Relaxed structures: P-1 Mg2V2O7(010) on Fd-3m C(100)

1 cell of Mg2V2O7(010) on 8 of C(100), with [100] along [011]; the film is strained by +2.5% and −2.3% in the plane and −0.1% along its normal. The learned potential PET-MAD placed the film on the substrate, for up to three pairs of terminations. DFT then relaxed up to 6 Å on each side of the interface, with the rest of the substrate held and the rest of the film rigid, and the same atoms of each slab alone.

The interface (128 C, 16 H, 16 Mg, 56 O and 16 V atoms), relaxed in r2SCAN+rVV10:
232
Lattice="-5.0329 0 0 -2.5165 -10.0658 0 0 0 50.4" pbc="T T F"
H -5.279 -8.806 7.291
H -2.762 -8.806 7.291
H -5.279 -6.29 7.291
H -2.762 -6.29 7.291
H -5.279 -3.773 7.291
H -2.762 -3.773 7.291
H -5.279 -1.257 7.291
H -2.762 -1.257 7.291
H -6.395 -8.81 8.056
H -3.878 -8.81 8.056
H -6.395 -6.294 8.056
H -3.878 -6.294 8.056
H -3.878 -3.777 8.056
H -1.362 -3.777 8.056
H -3.878 -1.261 8.056
H -1.362 -1.261 8.056
C -4.884 -8.807 8.308
C -2.368 -8.807 8.308
C -4.884 -6.29 8.308
C -2.368 -6.29 8.308
C -4.884 -3.774 8.308
C -2.368 -3.774 8.308
C -4.884 -1.257 8.308
C -2.368 -1.257 8.308
C -5.038 -7.549 9.143
C -2.522 -7.549 9.143
C -5.038 -5.032 9.143
C -2.522 -5.032 9.143
C -5.038 -2.516 9.143
C -2.522 -2.516 9.143
C -2.522 0.001 9.143
C -0.005 0.001 9.143
C -6.293 -7.549 10.042
C -3.776 -7.549 10.042
C -3.776 -5.032 10.042
C -1.26 -5.032 10.042
C -3.776 -2.516 10.042
C -1.26 -2.516 10.042
C -3.776 0 10.042
C -1.26 0 10.042
C -6.291 -8.808 10.926
C -3.774 -8.808 10.926
C -6.291 -6.291 10.926
C -3.774 -6.291 10.926
C -3.774 -3.775 10.926
C -1.258 -3.775 10.926
C -3.774 -1.258 10.926
C -1.258 -1.258 10.926
C -5.033 -8.808 11.814
C -2.517 -8.808 11.814
C -5.033 -6.292 11.814
C -2.517 -6.292 11.814
C -5.033 -3.775 11.814
C -2.517 -3.775 11.814
C -5.033 -1.259 11.814
C -2.517 -1.259 11.814
C -5.033 -7.549 12.699
C -2.517 -7.549 12.699
C -5.033 -5.033 12.699
C -2.517 -5.033 12.699
C -5.033 -2.517 12.699
C -2.517 -2.517 12.699
C -2.517 0 12.699
C 0 0 12.699
C -6.291 -7.549 13.589
C -3.775 -7.549 13.589
C -3.775 -5.033 13.589
C -1.258 -5.033 13.589
C -3.775 -2.517 13.589
C -1.258 -2.517 13.589
C -3.775 0 13.589
C -1.258 0 13.589
C -6.291 -8.808 14.479
C -3.775 -8.808 14.479
C -6.291 -6.291 14.479
C -3.775 -6.291 14.479
C -3.775 -3.775 14.479
C -1.258 -3.775 14.479
C -3.775 -1.258 14.479
C -1.258 -1.258 14.479
C -5.033 -8.808 15.368
C -2.517 -8.808 15.368
C -5.033 -6.291 15.368
C -2.517 -6.291 15.368
C -5.033 -3.775 15.368
C -2.517 -3.775 15.368
C -5.033 -1.258 15.368
C -2.517 -1.258 15.368
C -5.033 -7.549 16.258
C -2.517 -7.549 16.258
C -5.033 -5.033 16.258
C -2.517 -5.033 16.258
C -5.033 -2.517 16.258
C -2.517 -2.517 16.258
C -2.517 0 16.258
C 0 0 16.258
C -6.291 -7.549 17.148
C -3.775 -7.549 17.148
C -3.775 -5.033 17.148
C -1.258 -5.033 17.148
C -3.775 -2.517 17.148
C -1.258 -2.517 17.148
C -3.775 0 17.148
C -1.258 0 17.148
C -6.299 -8.807 18.034
C -3.776 -8.81 18.032
C -6.288 -6.292 18.032
C -3.778 -6.29 18.034
C -3.786 -3.779 18.042
C -1.248 -3.777 18.039
C -3.787 -1.256 18.041
C -1.247 -1.253 18.046
C -5.035 -8.768 18.899
C -2.524 -8.842 18.943
C -5.034 -6.255 18.943
C -2.514 -6.332 18.898
C -2.512 -3.791 18.874
C -2.521 -1.238 18.879
C -5.037 -3.772 19.002
C -5.029 -1.261 19.007
C -5.034 -10.014 19.734
C -2.509 -5.08 19.724
C -2.517 -2.515 19.695
C -2.524 -7.634 19.808
C -5.034 -7.468 19.806
C -5.037 -5.028 19.933
C -5.028 -2.518 19.947
C -5.032 -0.002 19.935
C -6.293 -7.551 20.698
C -3.786 -7.558 20.724
C -3.69 -5.045 20.72
C -3.68 -2.506 20.746
C -1.343 -2.518 20.748
C -6.201 -10.037 20.767
C -3.853 -10.027 20.751
C -1.34 -5.081 20.78
C -3.201 -3.781 21.383
C -1.819 -3.794 21.418
C -3.206 -1.243 21.443
C -1.825 -1.243 21.392
C -5.811 -8.744 21.54
C -1.726 -6.38 21.542
C -3.321 -6.301 21.51
C -4.177 -8.77 21.566
O -6.224 -8.603 22.914
O -3.648 -6.216 22.89
O -4.625 -3.231 23.369
V -2.198 -7.221 23.586
Mg -4.427 -9.361 23.73
Mg -3.064 -4.383 23.842
O -0.753 -0.861 23.777
O -1.472 -5.855 24.429
V -5.449 -2.315 24.473
O -3.167 -8.111 24.7
O -1.871 -3.148 24.919
O -5.249 -9.766 25.561
O -4.062 -4.747 25.568
V -5.517 -5.549 25.949
O -4.346 -1.98 25.889
O -5.152 -7.037 26.503
Mg -3.79 -8.449 26.654
Mg -2.905 -3.44 26.682
V -3.552 -0.608 26.712
O -1.403 -4.783 27.157
O -2.471 -9.866 27.369
O -2.484 -1.634 27.573
O -2.607 -7.408 27.971
O -5.117 -9.229 28.168
O -3.727 -4.311 28.311
V -6.554 -8.437 28.823
Mg -1.259 -0.598 28.843
Mg -2.2 -5.593 28.864
O -5.081 -2.155 28.932
V -4.608 -3.566 29.569
O -5.825 -7.084 29.717
O -7.36 -9.351 29.983
O -5.995 -4.419 30.104
O -3.345 -5.835 30.586
O -1.98 -0.902 30.707
O -3.518 -3.165 30.964
V -4.734 -6.689 31.115
O -4.264 -8.103 31.746
Mg -3.051 -9.657 31.841
Mg -2.108 -4.665 31.822
V -2.789 -1.817 31.862
O -5.615 -5.948 32.375
O -4.224 -1.058 32.537
O -1.757 -2.829 32.765
O -6.815 -8.641 33.08
O -1.829 -0.347 33.313
O -2.953 -5.525 33.47
V -5.781 -9.651 33.982
Mg -6.459 -6.807 34.023
Mg -0.486 -1.813 34.002
O -4.308 -3.369 34.091
V -3.835 -4.78 34.728
O -5.052 -8.298 34.876
O -4.07 -0.499 35.141
O -5.221 -5.633 35.264
O -2.572 -7.049 35.745
O -1.206 -2.117 35.866
O -2.744 -4.38 36.123
V -3.961 -7.904 36.275
O -3.49 -9.318 36.905
Mg -6.368 -5.879 36.981
V -2.016 -3.032 37.021
Mg -4.794 -0.806 37
O -4.842 -7.163 37.534
O -3.451 -2.272 37.696
O -6.006 -4.063 37.901
O -6.009 -9.849 38.364
O -1.033 -1.578 38.48
O -2.183 -6.813 38.622
O -3.585 -4.578 39.138
Mg -5.732 -8.034 39.212
Mg -4.775 -3.029 39.187
V -2.426 -0.805 39.227
V -3.151 -6.007 39.773
O -4.151 -9.669 40.233
O -4.544 -6.846 40.323
O -3.293 -1.802 40.265
O -6.737 -8.337 41.128
O -5.392 -3.302 41.15
O -2.12 -5.632 41.163
V -3.077 -9.239 41.664
Mg -5.472 -7.031 42.074
V -1.423 -4.281 42.101
Mg -4.007 -2.185 42.059
O -5.054 -0.564 42.419
O -4.036 -8.329 42.672
O -2.597 -3.316 42.812
O -5.561 -5.265 43.108

The strained slab of P-1 Mg2V2O7(010) alone (16 Mg, 56 O and 16 V atoms), relaxed in r2SCAN+rVV10:
88
Lattice="-5.0329 0 0 -2.5165 -10.0658 0 0 0 33.6" pbc="T T F"
O -3.019 -6.191 6.615
O -6.003 -8.152 6.906
O -4.555 -3.124 7.049
O -1.026 -0.841 7.328
V -2.138 -7.185 7.625
Mg -3.133 -4.425 7.638
Mg -4.591 -9.281 7.672
V -5.513 -2.232 8.075
O -3.214 -8.149 8.578
O -6.457 -5.87 8.588
O -1.848 -3.147 8.602
O -4.042 -4.63 9.398
O -5.297 -9.652 9.474
O -4.441 -1.794 9.502
V -5.431 -5.467 9.974
Mg -3.816 -8.435 10.549
Mg -2.86 -3.436 10.505
V -3.642 -0.593 10.514
O -5.006 -6.89 10.633
O -1.37 -4.642 11.104
O -2.517 -9.873 11.247
O -2.575 -1.626 11.358
O -2.576 -7.389 11.806
O -5.137 -9.225 12.068
O -3.739 -4.297 12.184
V -6.567 -8.423 12.695
Mg -2.212 -5.579 12.736
Mg -1.271 -0.585 12.715
O -5.093 -2.141 12.804
V -4.62 -3.552 13.442
O -5.837 -7.07 13.59
O -2.339 -9.337 13.855
O -6.007 -4.405 13.977
O -3.358 -5.821 14.458
O -1.992 -0.888 14.579
O -3.53 -3.152 14.836
V -4.746 -6.676 14.988
O -4.276 -8.089 15.619
Mg -3.064 -9.643 15.713
Mg -2.12 -4.651 15.695
V -2.801 -1.804 15.735
O -5.628 -5.934 16.247
O -4.237 -1.044 16.41
O -1.769 -2.815 16.637
O -6.827 -8.627 16.952
O -1.841 -0.333 17.186
O -2.966 -5.511 17.343
V -5.793 -9.637 17.854
Mg -6.471 -6.793 17.895
Mg -0.498 -1.799 17.874
O -4.32 -3.355 17.963
V -3.847 -4.767 18.601
O -5.064 -8.284 18.749
O -4.082 -0.485 19.014
O -5.234 -5.619 19.136
O -2.584 -7.036 19.617
O -1.219 -2.103 19.738
O -2.756 -4.366 19.995
V -3.973 -7.89 20.147
O -3.502 -9.304 20.778
Mg -6.38 -5.865 20.854
V -2.028 -3.018 20.894
Mg -4.807 -0.792 20.872
O -4.854 -7.149 21.407
O -3.463 -2.259 21.569
O -6.018 -4.049 21.774
O -6.021 -9.835 22.237
O -1.045 -1.564 22.353
O -2.195 -6.799 22.495
O -3.597 -4.564 23.01
Mg -5.744 -8.02 23.085
Mg -4.787 -3.015 23.06
V -2.438 -0.791 23.099
V -3.163 -5.993 23.645
O -4.164 -9.656 24.106
O -3.306 -1.789 24.138
O -4.556 -6.832 24.196
O -6.75 -8.323 25.001
O -2.132 -5.618 25.035
O -5.405 -3.289 25.022
V -3.089 -9.226 25.537
Mg -5.485 -7.018 25.947
Mg -4.019 -2.171 25.931
V -1.435 -4.267 25.974
O -5.066 -0.55 26.292
O -4.048 -8.315 26.545
O -2.609 -3.303 26.685
O -5.573 -5.251 26.98
